Relaxed structures from a DFT study of the reaction GeH4(g) + H* → GeH3* + H2(g) (exchange with a surface group; the molecule's Ge atom gives one of its own H atoms to the leaving group, and takes the surface's) at a surface Si atom at a step's edge on H-covered Si(001)-2×1 with unrebonded SB steps

They can include metastable forms and reference structures, such as a clean host or a free molecule. Learned potentials proposed many of the starting structures, and made any amorphous part.

A slab (GeH104Si204), relaxed in r2SCAN+rVV10 with the first 128 atoms held:
309
Lattice="15.3748 0 0 0 30.7495 0 0 0 27.5" pbc="T T F"
H 1.922 0.789 6
H 5.766 0.789 6
H 9.609 0.789 6
H 13.453 0.789 6
H 1.922 3.055 6
H 5.766 3.055 6
H 9.609 3.055 6
H 13.453 3.055 6
H 1.922 4.633 6
H 5.766 4.633 6
H 9.609 4.633 6
H 13.453 4.633 6
H 1.922 6.899 6
H 5.766 6.899 6
H 9.609 6.899 6
H 13.453 6.899 6
H 1.922 8.476 6
H 5.766 8.476 6
H 9.609 8.476 6
H 13.453 8.476 6
H 1.922 10.742 6
H 5.766 10.742 6
H 9.609 10.742 6
H 13.453 10.742 6
H 1.922 12.32 6
H 5.766 12.32 6
H 9.609 12.32 6
H 13.453 12.32 6
H 1.922 14.586 6
H 5.766 14.586 6
H 9.609 14.586 6
H 13.453 14.586 6
H 1.922 16.164 6
H 5.766 16.164 6
H 9.609 16.164 6
H 13.453 16.164 6
H 1.922 18.43 6
H 5.766 18.43 6
H 9.609 18.43 6
H 13.453 18.43 6
H 1.922 20.007 6
H 5.766 20.007 6
H 9.609 20.007 6
H 13.453 20.007 6
H 1.922 22.273 6
H 5.766 22.273 6
H 9.609 22.273 6
H 13.453 22.273 6
H 1.922 23.851 6
H 5.766 23.851 6
H 9.609 23.851 6
H 13.453 23.851 6
H 1.922 26.117 6
H 5.766 26.117 6
H 9.609 26.117 6
H 13.453 26.117 6
H 1.922 27.695 6
H 5.766 27.695 6
H 9.609 27.695 6
H 13.453 27.695 6
H 1.922 29.961 6
H 5.766 29.961 6
H 9.609 29.961 6
H 13.453 29.961 6
Si 1.922 1.922 6.968
Si 5.766 1.922 6.968
Si 9.609 1.922 6.968
Si 13.453 1.922 6.968
Si 1.922 5.766 6.968
Si 5.766 5.766 6.968
Si 9.609 5.766 6.968
Si 13.453 5.766 6.968
Si 1.922 9.609 6.968
Si 5.766 9.609 6.968
Si 9.609 9.609 6.968
Si 13.453 9.609 6.968
Si 1.922 13.453 6.968
Si 5.766 13.453 6.968
Si 9.609 13.453 6.968
Si 13.453 13.453 6.968
Si 1.922 17.297 6.968
Si 5.766 17.297 6.968
Si 9.609 17.297 6.968
Si 13.453 17.297 6.968
Si 1.922 21.14 6.968
Si 5.766 21.14 6.968
Si 9.609 21.14 6.968
Si 13.453 21.14 6.968
Si 1.922 24.984 6.968
Si 5.766 24.984 6.968
Si 9.609 24.984 6.968
Si 13.453 24.984 6.968
Si 1.922 28.828 6.968
Si 5.766 28.828 6.968
Si 9.609 28.828 6.968
Si 13.453 28.828 6.968
Si 0 1.922 8.327
Si 3.844 1.922 8.327
Si 7.687 1.922 8.327
Si 11.531 1.922 8.327
Si 0 5.766 8.327
Si 3.844 5.766 8.327
Si 7.687 5.766 8.327
Si 11.531 5.766 8.327
Si 0 9.609 8.327
Si 3.844 9.609 8.327
Si 7.687 9.609 8.327
Si 11.531 9.609 8.327
Si 0 13.453 8.327
Si 3.844 13.453 8.327
Si 7.687 13.453 8.327
Si 11.531 13.453 8.327
Si 0 17.297 8.327
Si 3.844 17.297 8.327
Si 7.687 17.297 8.327
Si 11.531 17.297 8.327
Si 0 21.14 8.327
Si 3.844 21.14 8.327
Si 7.687 21.14 8.327
Si 11.531 21.14 8.327
Si 0 24.984 8.327
Si 3.844 24.984 8.327
Si 7.687 24.984 8.327
Si 11.531 24.984 8.327
Si 0 28.828 8.327
Si 3.844 28.828 8.327
Si 7.687 28.828 8.327
Si 11.531 28.828 8.327
Si 0 0.002 9.624
Si 3.844 0.002 9.624
Si 7.688 0.002 9.624
Si 11.531 0.002 9.624
Si 0 7.686 9.624
Si 3.844 7.686 9.625
Si 7.687 7.686 9.625
Si 11.531 7.686 9.624
Si 0.001 3.844 9.745
Si 3.843 3.844 9.745
Si 7.688 3.844 9.745
Si 11.53 3.844 9.745
Si 3.861 11.513 9.715
Si 7.67 11.513 9.715
Si 11.548 11.513 9.714
Si 15.358 11.513 9.714
Si 3.866 15.371 9.687
Si 7.666 15.371 9.687
Si 11.552 15.372 9.685
Si 15.353 15.372 9.684
Si 3.878 19.218 9.682
Si 7.653 19.218 9.682
Si 11.565 19.218 9.682
Si 15.341 19.218 9.682
Si 3.864 23.065 9.687
Si 7.667 23.065 9.686
Si 11.551 23.065 9.687
Si 15.355 23.065 9.687
Si 3.861 26.923 9.714
Si 7.67 26.923 9.714
Si 11.548 26.923 9.714
Si 15.358 26.923 9.714
Si 1.922 0.021 10.932
Si 5.766 0.006 10.932
Si 9.609 0.021 10.932
Si 13.453 0.006 10.932
Si 1.922 7.667 10.931
Si 5.765 7.682 10.936
Si 9.609 7.667 10.932
Si 13.453 7.681 10.932
Si 1.92 15.332 10.989
Si 9.611 15.331 10.99
Si 1.922 19.218 10.953
Si 9.609 19.219 10.953
Si 1.922 23.109 10.995
Si 9.609 23.109 10.995
Si 1.921 11.444 11.051
Si 9.609 11.445 11.052
Si 5.766 11.516 11.143
Si 13.453 11.517 11.139
Si 5.766 15.381 11.105
Si 13.453 15.386 11.099
Si 5.766 19.216 11.126
Si 13.453 19.219 11.124
Si 5.766 23.05 11.1
Si 13.453 23.051 11.1
Si 5.766 26.918 11.14
Si 13.453 26.919 11.14
Si 1.922 26.994 11.052
Si 9.609 26.994 11.052
Si 1.922 3.844 11.153
Si 5.766 3.844 11.151
Si 9.609 3.844 11.153
Si 13.453 3.844 11.151
Si 1.918 13.388 12.325
Si 9.612 13.388 12.328
Si 1.922 17.286 12.268
Si 9.609 17.287 12.268
Si 1.922 21.15 12.268
Si 9.609 21.15 12.268
Si 1.922 25.054 12.335
Si 9.609 25.055 12.334
Si 1.922 1.831 12.416
Si 5.766 1.825 12.411
Si 9.609 1.831 12.416
Si 13.453 1.826 12.411
Si 1.921 5.856 12.416
Si 5.765 5.862 12.412
Si 9.609 5.856 12.416
Si 13.453 5.862 12.411
Si 1.921 9.488 12.398
Si 5.765 9.503 12.414
Si 9.61 9.488 12.398
Si 13.453 9.502 12.407
Si 1.922 28.949 12.399
Si 5.766 28.934 12.407
Si 9.609 28.95 12.399
Si 13.453 28.935 12.408
Si 5.767 13.475 12.504
Si 13.453 13.48 12.494
Si 5.766 17.291 12.524
Si 13.453 17.295 12.52
Si 5.766 21.141 12.522
Si 13.453 21.142 12.522
Si 5.766 24.955 12.496
Si 13.453 24.956 12.496
Si -0.001 1.21 13.629
Si 3.845 1.21 13.628
Si 7.687 1.21 13.629
Si 11.532 1.21 13.629
Si -0.001 6.478 13.628
Si 3.844 6.476 13.629
Si 7.687 6.477 13.629
Si 11.532 6.478 13.628
Si 0 8.889 13.623
Si 3.84 8.888 13.625
Si 7.691 8.888 13.626
Si 11.531 8.889 13.623
Si 0 29.548 13.624
Si 3.843 29.548 13.623
Si 7.688 29.548 13.624
Si 11.531 29.548 13.624
Si 0.071 13.48 13.765
Si 3.763 13.479 13.763
Si 7.768 13.477 13.769
Si 11.46 13.48 13.765
Si 0.11 17.297 13.76
Si 3.732 17.293 13.763
Si 7.799 17.294 13.763
Si 11.421 17.298 13.76
Si 0.111 21.138 13.761
Si 3.733 21.137 13.762
Si 7.798 21.137 13.761
Si 11.42 21.139 13.761
Si 0.071 24.956 13.769
Si 3.773 24.955 13.769
Si 7.758 24.956 13.769
Si 11.46 24.956 13.769
H 3.715 12.248 14.613
H 0.092 12.261 14.634
H 7.816 12.25 14.623
H 11.44 12.262 14.635
H 0.087 26.173 14.641
H 3.757 26.171 14.642
H 7.774 26.172 14.641
H 11.444 26.173 14.64
H 3.847 1.738 15.025
H 7.684 1.738 15.025
H 11.535 1.739 15.025
H 15.371 1.739 15.025
H 3.845 5.948 15.025
H 7.685 5.948 15.025
H 11.534 5.95 15.025
H 15.372 5.949 15.025
H 0.009 9.419 15.019
H 3.822 9.415 15.022
H 7.707 9.415 15.022
H 11.523 9.419 15.019
Si 0.712 15.386 14.995
Si 3.122 15.382 14.999
Si 8.409 15.384 14.999
Si 10.82 15.387 14.995
Si 0.718 19.217 14.979
Si 3.125 19.215 14.979
Si 8.406 19.216 14.979
Si 10.814 19.217 14.979
Si 0.716 23.048 14.996
Si 3.128 23.047 14.996
Si 8.404 23.048 14.996
Si 10.815 23.049 14.996
H 0.008 29.018 15.019
H 3.836 29.018 15.019
H 7.695 29.019 15.019
H 11.523 29.019 15.019
H 5.777 10.991 16.084
H 5.806 13.459 16.336
H 0.174 15.404 16.387
H 3.655 15.402 16.392
H 7.877 15.406 16.393
H 11.358 15.405 16.387
H 0.181 19.217 16.372
H 3.661 19.216 16.373
H 7.87 19.217 16.373
H 11.351 19.217 16.372
H 0.18 23.03 16.389
H 3.663 23.03 16.389
H 7.868 23.031 16.389
H 11.351 23.031 16.389
Ge 5.542 12.14 17.051
H 4.1 12.117 17.534
H 6.488 12.015 18.237

A slab (GeH104Si204), relaxed in r2SCAN+rVV10 with the first 128 atoms held:
309
Lattice="15.3748 0 0 0 30.7495 0 0 0 27.5" pbc="T T F"
H 1.922 0.789 6
H 5.766 0.789 6
H 9.609 0.789 6
H 13.453 0.789 6
H 1.922 3.055 6
H 5.766 3.055 6
H 9.609 3.055 6
H 13.453 3.055 6
H 1.922 4.633 6
H 5.766 4.633 6
H 9.609 4.633 6
H 13.453 4.633 6
H 1.922 6.899 6
H 5.766 6.899 6
H 9.609 6.899 6
H 13.453 6.899 6
H 1.922 8.476 6
H 5.766 8.476 6
H 9.609 8.476 6
H 13.453 8.476 6
H 1.922 10.742 6
H 5.766 10.742 6
H 9.609 10.742 6
H 13.453 10.742 6
H 1.922 12.32 6
H 5.766 12.32 6
H 9.609 12.32 6
H 13.453 12.32 6
H 1.922 14.586 6
H 5.766 14.586 6
H 9.609 14.586 6
H 13.453 14.586 6
H 1.922 16.164 6
H 5.766 16.164 6
H 9.609 16.164 6
H 13.453 16.164 6
H 1.922 18.43 6
H 5.766 18.43 6
H 9.609 18.43 6
H 13.453 18.43 6
H 1.922 20.007 6
H 5.766 20.007 6
H 9.609 20.007 6
H 13.453 20.007 6
H 1.922 22.273 6
H 5.766 22.273 6
H 9.609 22.273 6
H 13.453 22.273 6
H 1.922 23.851 6
H 5.766 23.851 6
H 9.609 23.851 6
H 13.453 23.851 6
H 1.922 26.117 6
H 5.766 26.117 6
H 9.609 26.117 6
H 13.453 26.117 6
H 1.922 27.695 6
H 5.766 27.695 6
H 9.609 27.695 6
H 13.453 27.695 6
H 1.922 29.961 6
H 5.766 29.961 6
H 9.609 29.961 6
H 13.453 29.961 6
Si 1.922 1.922 6.968
Si 5.766 1.922 6.968
Si 9.609 1.922 6.968
Si 13.453 1.922 6.968
Si 1.922 5.766 6.968
Si 5.766 5.766 6.968
Si 9.609 5.766 6.968
Si 13.453 5.766 6.968
Si 1.922 9.609 6.968
Si 5.766 9.609 6.968
Si 9.609 9.609 6.968
Si 13.453 9.609 6.968
Si 1.922 13.453 6.968
Si 5.766 13.453 6.968
Si 9.609 13.453 6.968
Si 13.453 13.453 6.968
Si 1.922 17.297 6.968
Si 5.766 17.297 6.968
Si 9.609 17.297 6.968
Si 13.453 17.297 6.968
Si 1.922 21.14 6.968
Si 5.766 21.14 6.968
Si 9.609 21.14 6.968
Si 13.453 21.14 6.968
Si 1.922 24.984 6.968
Si 5.766 24.984 6.968
Si 9.609 24.984 6.968
Si 13.453 24.984 6.968
Si 1.922 28.828 6.968
Si 5.766 28.828 6.968
Si 9.609 28.828 6.968
Si 13.453 28.828 6.968
Si 0 1.922 8.327
Si 3.844 1.922 8.327
Si 7.687 1.922 8.327
Si 11.531 1.922 8.327
Si 0 5.766 8.327
Si 3.844 5.766 8.327
Si 7.687 5.766 8.327
Si 11.531 5.766 8.327
Si 0 9.609 8.327
Si 3.844 9.609 8.327
Si 7.687 9.609 8.327
Si 11.531 9.609 8.327
Si 0 13.453 8.327
Si 3.844 13.453 8.327
Si 7.687 13.453 8.327
Si 11.531 13.453 8.327
Si 0 17.297 8.327
Si 3.844 17.297 8.327
Si 7.687 17.297 8.327
Si 11.531 17.297 8.327
Si 0 21.14 8.327
Si 3.844 21.14 8.327
Si 7.687 21.14 8.327
Si 11.531 21.14 8.327
Si 0 24.984 8.327
Si 3.844 24.984 8.327
Si 7.687 24.984 8.327
Si 11.531 24.984 8.327
Si 0 28.828 8.327
Si 3.844 28.828 8.327
Si 7.687 28.828 8.327
Si 11.531 28.828 8.327
Si 0 0.002 9.624
Si 3.844 0.002 9.624
Si 7.688 0.002 9.624
Si 11.531 0.002 9.624
Si 0 7.686 9.624
Si 3.844 7.686 9.625
Si 7.687 7.686 9.625
Si 11.531 7.686 9.624
Si 0.001 3.844 9.745
Si 3.843 3.844 9.745
Si 7.688 3.844 9.745
Si 11.531 3.844 9.745
Si 3.861 11.513 9.715
Si 7.67 11.513 9.715
Si 11.548 11.513 9.714
Si 15.358 11.513 9.714
Si 3.865 15.371 9.687
Si 7.665 15.371 9.687
Si 11.552 15.372 9.684
Si 15.353 15.372 9.684
Si 3.878 19.218 9.682
Si 7.653 19.218 9.683
Si 11.565 19.218 9.682
Si 15.341 19.219 9.682
Si 3.864 23.065 9.686
Si 7.667 23.065 9.687
Si 11.551 23.065 9.687
Si 15.355 23.065 9.687
Si 3.861 26.923 9.715
Si 7.67 26.923 9.714
Si 11.548 26.923 9.715
Si 15.358 26.923 9.715
Si 1.922 0.021 10.932
Si 5.766 0.006 10.932
Si 9.609 0.021 10.932
Si 13.453 0.007 10.932
Si 1.922 7.667 10.932
Si 5.766 7.682 10.936
Si 9.609 7.667 10.932
Si 13.453 7.681 10.932
Si 1.92 15.332 10.989
Si 9.61 15.332 10.989
Si 1.922 19.219 10.953
Si 9.609 19.218 10.954
Si 1.922 23.11 10.995
Si 9.609 23.109 10.995
Si 1.922 11.445 11.052
Si 9.61 11.444 11.051
Si 5.765 11.516 11.144
Si 13.453 11.517 11.139
Si 5.765 15.38 11.107
Si 13.453 15.386 11.099
Si 5.766 19.216 11.126
Si 13.453 19.219 11.124
Si 5.766 23.05 11.1
Si 13.453 23.052 11.1
Si 5.766 26.918 11.14
Si 13.453 26.919 11.14
Si 1.922 26.994 11.052
Si 9.609 26.994 11.052
Si 1.922 3.844 11.153
Si 5.766 3.844 11.151
Si 9.61 3.843 11.153
Si 13.453 3.844 11.151
Si 1.918 13.389 12.326
Si 9.613 13.388 12.326
Si 1.921 17.287 12.267
Si 9.609 17.286 12.268
Si 1.922 21.151 12.268
Si 9.609 21.15 12.268
Si 1.922 25.055 12.335
Si 9.609 25.055 12.335
Si 1.922 1.831 12.416
Si 5.766 1.825 12.411
Si 9.609 1.831 12.416
Si 13.453 1.825 12.411
Si 1.922 5.856 12.416
Si 5.766 5.861 12.413
Si 9.61 5.856 12.415
Si 13.453 5.862 12.412
Si 1.921 9.488 12.398
Si 5.765 9.503 12.415
Si 9.61 9.488 12.398
Si 13.453 9.502 12.407
Si 1.922 28.95 12.399
Si 5.766 28.935 12.408
Si 9.609 28.949 12.399
Si 13.453 28.935 12.408
Si 5.765 13.474 12.508
Si 13.453 13.48 12.494
Si 5.765 17.291 12.525
Si 13.453 17.296 12.52
Si 5.765 21.141 12.522
Si 13.453 21.143 12.521
Si 5.766 24.955 12.496
Si 13.453 24.956 12.496
Si -0.001 1.21 13.628
Si 3.845 1.21 13.629
Si 7.687 1.21 13.628
Si 11.532 1.21 13.628
Si -0.001 6.478 13.629
Si 3.844 6.477 13.629
Si 7.688 6.476 13.628
Si 11.532 6.477 13.628
Si 0.001 8.889 13.623
Si 3.839 8.888 13.627
Si 7.691 8.887 13.626
Si 11.531 8.888 13.623
Si 0.001 29.548 13.624
Si 3.844 29.548 13.624
Si 7.688 29.548 13.624
Si 11.531 29.548 13.624
Si 0.071 13.481 13.764
Si 3.761 13.479 13.768
Si 7.769 13.478 13.766
Si 11.46 13.48 13.765
Si 0.109 17.298 13.759
Si 3.731 17.294 13.762
Si 7.799 17.292 13.764
Si 11.421 17.297 13.759
Si 0.111 21.139 13.761
Si 3.733 21.138 13.761
Si 7.798 21.137 13.762
Si 11.42 21.139 13.761
Si 0.071 24.957 13.769
Si 3.773 24.956 13.769
Si 7.758 24.956 13.769
Si 11.46 24.957 13.769
H 7.822 12.247 14.617
H 0.092 12.262 14.634
H 3.707 12.251 14.621
H 11.438 12.262 14.635
H 0.087 26.174 14.64
H 3.757 26.173 14.641
H 7.774 26.172 14.641
H 11.444 26.173 14.641
H 3.847 1.738 15.025
H 7.684 1.738 15.025
H 11.534 1.738 15.025
H 15.371 1.738 15.025
H 3.846 5.949 15.026
H 7.687 5.948 15.025
H 11.533 5.949 15.025
H 15.372 5.95 15.025
H 0.008 9.419 15.019
H 3.823 9.414 15.024
H 7.707 9.413 15.022
H 11.525 9.418 15.018
Si 0.71 15.388 14.995
Si 3.12 15.386 14.999
Si 8.411 15.382 15
Si 10.821 15.387 14.995
Si 0.717 19.218 14.978
Si 3.124 19.216 14.979
Si 8.406 19.215 14.979
Si 10.814 19.217 14.978
Si 0.716 23.049 14.996
Si 3.127 23.048 14.996
Si 8.403 23.048 14.996
Si 10.815 23.049 14.996
H 0.008 29.018 15.019
H 3.836 29.019 15.019
H 7.696 29.018 15.019
H 11.523 29.018 15.019
H 5.703 10.987 16.042
H 5.758 13.457 16.256
H 0.17 15.406 16.386
H 3.651 15.408 16.394
H 7.877 15.4 16.394
H 11.36 15.405 16.387
H 0.18 19.218 16.371
H 3.661 19.217 16.372
H 7.871 19.217 16.373
H 11.351 19.217 16.371
H 0.18 23.031 16.389
H 3.663 23.031 16.389
H 7.868 23.03 16.389
H 11.351 23.03 16.389
Ge 5.879 12.143 17.016
H 7.256 12.069 17.659
H 4.799 12.087 18.088

A slab (GeH102Si204), relaxed in r2SCAN+rVV10 with the first 128 atoms held:
307
Lattice="15.3748 0 0 0 30.7495 0 0 0 27.5" pbc="T T F"
H 1.922 0.789 6
H 5.766 0.789 6
H 9.609 0.789 6
H 13.453 0.789 6
H 1.922 3.055 6
H 5.766 3.055 6
H 9.609 3.055 6
H 13.453 3.055 6
H 1.922 4.633 6
H 5.766 4.633 6
H 9.609 4.633 6
H 13.453 4.633 6
H 1.922 6.899 6
H 5.766 6.899 6
H 9.609 6.899 6
H 13.453 6.899 6
H 1.922 8.476 6
H 5.766 8.476 6
H 9.609 8.476 6
H 13.453 8.476 6
H 1.922 10.742 6
H 5.766 10.742 6
H 9.609 10.742 6
H 13.453 10.742 6
H 1.922 12.32 6
H 5.766 12.32 6
H 9.609 12.32 6
H 13.453 12.32 6
H 1.922 14.586 6
H 5.766 14.586 6
H 9.609 14.586 6
H 13.453 14.586 6
H 1.922 16.164 6
H 5.766 16.164 6
H 9.609 16.164 6
H 13.453 16.164 6
H 1.922 18.43 6
H 5.766 18.43 6
H 9.609 18.43 6
H 13.453 18.43 6
H 1.922 20.007 6
H 5.766 20.007 6
H 9.609 20.007 6
H 13.453 20.007 6
H 1.922 22.273 6
H 5.766 22.273 6
H 9.609 22.273 6
H 13.453 22.273 6
H 1.922 23.851 6
H 5.766 23.851 6
H 9.609 23.851 6
H 13.453 23.851 6
H 1.922 26.117 6
H 5.766 26.117 6
H 9.609 26.117 6
H 13.453 26.117 6
H 1.922 27.695 6
H 5.766 27.695 6
H 9.609 27.695 6
H 13.453 27.695 6
H 1.922 29.961 6
H 5.766 29.961 6
H 9.609 29.961 6
H 13.453 29.961 6
Si 1.922 1.922 6.968
Si 5.766 1.922 6.968
Si 9.609 1.922 6.968
Si 13.453 1.922 6.968
Si 1.922 5.766 6.968
Si 5.766 5.766 6.968
Si 9.609 5.766 6.968
Si 13.453 5.766 6.968
Si 1.922 9.609 6.968
Si 5.766 9.609 6.968
Si 9.609 9.609 6.968
Si 13.453 9.609 6.968
Si 1.922 13.453 6.968
Si 5.766 13.453 6.968
Si 9.609 13.453 6.968
Si 13.453 13.453 6.968
Si 1.922 17.297 6.968
Si 5.766 17.297 6.968
Si 9.609 17.297 6.968
Si 13.453 17.297 6.968
Si 1.922 21.14 6.968
Si 5.766 21.14 6.968
Si 9.609 21.14 6.968
Si 13.453 21.14 6.968
Si 1.922 24.984 6.968
Si 5.766 24.984 6.968
Si 9.609 24.984 6.968
Si 13.453 24.984 6.968
Si 1.922 28.828 6.968
Si 5.766 28.828 6.968
Si 9.609 28.828 6.968
Si 13.453 28.828 6.968
Si 0 1.922 8.327
Si 3.844 1.922 8.327
Si 7.687 1.922 8.327
Si 11.531 1.922 8.327
Si 0 5.766 8.327
Si 3.844 5.766 8.327
Si 7.687 5.766 8.327
Si 11.531 5.766 8.327
Si 0 9.609 8.327
Si 3.844 9.609 8.327
Si 7.687 9.609 8.327
Si 11.531 9.609 8.327
Si 0 13.453 8.327
Si 3.844 13.453 8.327
Si 7.687 13.453 8.327
Si 11.531 13.453 8.327
Si 0 17.297 8.327
Si 3.844 17.297 8.327
Si 7.687 17.297 8.327
Si 11.531 17.297 8.327
Si 0 21.14 8.327
Si 3.844 21.14 8.327
Si 7.687 21.14 8.327
Si 11.531 21.14 8.327
Si 0 24.984 8.327
Si 3.844 24.984 8.327
Si 7.687 24.984 8.327
Si 11.531 24.984 8.327
Si 0 28.828 8.327
Si 3.844 28.828 8.327
Si 7.687 28.828 8.327
Si 11.531 28.828 8.327
Si 0 0.002 9.624
Si 3.843 0.001 9.624
Si 7.688 0.001 9.624
Si 11.531 0.002 9.624
Si 3.838 7.685 9.621
Si 7.687 7.685 9.624
Si 11.531 7.686 9.623
Si 15.373 7.686 9.625
Si 0 3.843 9.744
Si 3.837 3.841 9.74
Si 7.687 3.842 9.742
Si 11.534 3.841 9.74
Si 3.864 11.514 9.72
Si 7.672 11.513 9.72
Si 11.541 11.514 9.723
Si 15.356 11.514 9.717
Si 3.869 15.37 9.691
Si 7.669 15.37 9.691
Si 11.549 15.371 9.69
Si 15.356 15.372 9.687
Si 3.876 19.22 9.679
Si 7.654 19.22 9.68
Si 11.57 19.221 9.678
Si 15.342 19.219 9.682
Si 3.864 23.066 9.686
Si 7.668 23.066 9.685
Si 11.553 23.066 9.685
Si 15.356 23.066 9.686
Si 3.861 26.924 9.714
Si 7.67 26.924 9.713
Si 11.549 26.924 9.713
Si 15.358 26.924 9.714
Si 1.922 0.02 10.932
Si 5.765 0.003 10.932
Si 9.609 0.018 10.932
Si 13.453 0.006 10.932
Si 1.919 7.666 10.933
Si 5.759 7.671 10.925
Si 9.61 7.662 10.931
Si 13.451 7.682 10.933
Si 9.614 19.229 10.943
Si 1.924 15.328 10.995
Si 9.609 15.323 11.005
Si 1.923 19.219 10.953
Si 1.923 23.11 10.994
Si 9.611 23.115 10.991
Si 9.61 26.996 11.049
Si 5.758 3.83 11.138
Si 9.614 3.832 11.142
Si 1.922 11.442 11.055
Si 9.603 11.442 11.073
Si 13.449 11.52 11.145
Si 5.772 15.377 11.113
Si 13.453 15.389 11.1
Si 5.763 19.224 11.119
Si 13.455 19.223 11.124
Si 5.765 23.055 11.098
Si 13.455 23.055 11.098
Si 5.765 26.92 11.139
Si 13.454 26.921 11.139
Si 1.922 26.994 11.052
Si 1.92 3.841 11.152
Si 13.453 3.842 11.15
Si 5.771 11.513 11.153
Si 1.924 13.383 12.337
Si 1.924 17.287 12.268
Si 9.616 17.302 12.255
Si 1.923 21.151 12.268
Si 9.612 21.159 12.264
Si 1.923 25.055 12.334
Si 9.611 25.059 12.33
Si 1.921 1.83 12.416
Si 5.764 1.821 12.409
Si 9.61 1.828 12.414
Si 13.453 1.825 12.411
Si 5.75 5.841 12.391
Si 9.618 5.838 12.398
Si 1.918 5.853 12.415
Si 13.452 5.86 12.41
Si 1.92 9.485 12.402
Si 5.761 9.485 12.406
Si 9.601 9.473 12.413
Si 13.448 9.501 12.411
Si 9.605 13.382 12.365
Si 1.921 28.949 12.399
Si 5.765 28.933 12.408
Si 9.609 28.949 12.4
Si 13.453 28.935 12.407
Si 5.775 13.471 12.524
Si 13.452 13.488 12.499
Si 5.763 17.304 12.514
Si 13.456 17.301 12.52
Si 5.766 21.148 12.52
Si 13.455 21.148 12.52
Si 5.766 24.959 12.495
Si 13.455 24.959 12.494
Si -0.001 1.21 13.629
Si 3.844 1.209 13.628
Si 7.686 1.211 13.626
Si 11.532 1.209 13.628
Si 7.682 6.415 13.593
Si 3.843 6.467 13.625
Si 11.529 6.467 13.627
Si 15.372 6.475 13.628
Si 7.675 8.809 13.6
Si 3.841 8.878 13.626
Si 11.527 8.879 13.63
Si 15.372 8.887 13.625
Si 0 29.548 13.624
Si 3.843 29.547 13.624
Si 7.688 29.548 13.623
Si 11.531 29.548 13.624
Si 7.8 17.368 13.734
Si 0.072 13.484 13.77
Si 3.771 13.478 13.779
Si 7.766 13.532 13.815
Si 11.465 13.498 13.785
Si 0.113 17.301 13.761
Si 3.735 17.301 13.761
Si 11.422 17.317 13.756
Si 0.112 21.142 13.761
Si 3.734 21.142 13.761
Si 7.8 21.173 13.756
Si 11.422 21.153 13.758
Si 0.072 24.959 13.768
Si 3.774 24.959 13.768
Si 7.76 24.978 13.765
Si 11.463 24.967 13.765
H 0.086 12.268 14.643
H 0.089 26.177 14.639
H 3.756 26.177 14.639
H 7.776 26.206 14.621
H 11.446 26.187 14.632
H 3.742 12.264 14.654
H 11.466 12.289 14.668
H 3.848 1.738 15.025
H 7.684 1.74 15.023
H 11.533 1.739 15.025
H 15.371 1.739 15.025
H 3.85 5.934 15.02
H 7.678 5.9 14.995
H 11.528 5.933 15.021
H 15.37 5.946 15.025
H 7.654 9.229 15.025
H 0.006 9.415 15.021
H 3.84 9.407 15.022
H 11.523 9.405 15.027
Si 0.718 15.392 14.997
Si 3.129 15.392 14.999
Si 10.808 15.417 14.996
Si 8.398 15.482 14.963
Si 0.72 19.222 14.979
Si 3.127 19.222 14.979
Si 10.815 19.236 14.977
Si 8.409 19.263 14.975
Si 0.718 23.052 14.996
Si 3.129 23.052 14.996
Si 8.406 23.077 14.995
Si 10.817 23.063 14.994
H 0.008 29.018 15.019
H 3.835 29.017 15.019
H 7.695 29.021 15.02
H 11.523 29.018 15.019
H 9.114 11.051 15.499
Ge 7.961 12.034 15.668
H 6.672 11.271 15.956
H 0.181 15.411 16.39
H 3.664 15.413 16.392
H 11.334 15.442 16.392
H 7.849 15.492 16.351
H 0.183 19.221 16.372
H 3.664 19.221 16.372
H 7.865 19.239 16.364
H 11.353 19.233 16.369
H 0.181 23.033 16.389
H 3.665 23.033 16.389
H 7.868 23.047 16.387
H 11.354 23.042 16.387
H 8.277 12.9 16.889
